Relaxed crystal structures

Pd5Pt5Cu2 (C2/m), relaxed in r2SCAN:
{"group": "C2/m", "cell": {"a": 11.601, "b": 3.878, "c": 8.645, "beta": 116.18}, "sites": [["Pd", "2a", 0, 0, 0], ["Pd", "4i", 0.1637, 0, 0.4986], ["Pd", "4i", 0.2558, 0, 0.2525], ["Pt", "2d", 0, 0.5, 0.5], ["Pt", "4i", 0.3318, 0, 0.9985], ["Pt", "4i", 0.4217, 0, 0.7502], ["Cu", "4i", 0.0837, 0, 0.7514]]}

ScPtCu2 (I4/mmm), relaxed in r2SCAN:
{"group": "I4/mmm", "cell": {"a": 3.804, "c": 7.97}, "sites": [["Sc", "2a", 0, 0, 0], ["Pt", "2b", 0, 0, 0.5], ["Cu", "4d", 0, 0.5, 0.25]]}

ScPtCu2 (Pmmn), relaxed in r2SCAN:
{"group": "Pmmn", "origin": 1, "cell": {"a": 5.317, "b": 4.513, "c": 4.858}, "sites": [["Sc", "2a", 0, 0, 0.6414], ["Pt", "2b", 0, 0.5, 0.3146], ["Cu", "4f", 0.2526, 0, 0.1502]]}

Hf3Cu4Ga4 (Immm), relaxed in r2SCAN:
{"group": "Immm", "cell": {"a": 4.017, "b": 6.397, "c": 13.206}, "sites": [["Hf", "2a", 0, 0, 0], ["Hf", "4j", 0.5, 0, 0.3755], ["Cu", "8l", 0, 0.3046, 0.3259], ["Ga", "4h", 0, 0.1975, 0.5], ["Ga", "4i", 0, 0, 0.2145]]}

Zr4CuGe (P4/mcc), relaxed in r2SCAN:
{"group": "P4/mcc", "cell": {"a": 6.624, "c": 5.382}, "sites": [["Zr", "8m", 0.1533, 0.6586, 0], ["Cu", "2a", 0, 0, 0.25], ["Ge", "2c", 0.5, 0.5, 0.25]]}

Zr4CuAs (I422), relaxed in r2SCAN:
{"group": "I422", "cell": {"a": 6.544, "c": 5.453}, "sites": [["Zr", "8j", 0.156, 0.656, 0.25], ["Cu", "2a", 0, 0, 0], ["As", "2b", 0, 0, 0.5]]}

CuSbAs2 (Pmn21), relaxed in r2SCAN:
{"group": "Pmn2_1", "cell": {"a": 4.129, "b": 5.759, "c": 8.123}, "sites": [["Cu", "2a", 0, 0.58, 0], ["Sb", "2a", 0, 0.8647, 0.2414], ["As", "2a", 0, 0.615, 0.5133], ["As", "2a", 0, 0.836, 0.7714]]}

CuAs3 (Pmmn), relaxed in r2SCAN:
{"group": "Pmmn", "origin": 2, "cell": {"a": 3.968, "b": 7.8, "c": 5.586}, "sites": [["Cu", "2a", 0.25, 0.25, 0.0973], ["As", "2b", 0.25, 0.75, 0.1254], ["As", "4e", 0.25, 0.0129, 0.3601]]}

CuAs3 (I-42d), relaxed in r2SCAN:
{"group": "I-42d", "cell": {"a": 5.579, "c": 11.11}, "sites": [["Cu", "4a", 0, 0, 0], ["As", "4b", 0, 0, 0.5], ["As", "8d", 0.2287, 0.25, 0.125]]}
